Relaxed crystal structures

Fe2MnGa (I4/mmm), relaxed in r2SCAN:
{"group": "I4/mmm", "cell": {"a": 3.628, "c": 7.753}, "sites": [["Fe", "4d", 0, 0.5, 0.25], ["Mn", "2a", 0, 0, 0], ["Ga", "2b", 0, 0, 0.5]]}
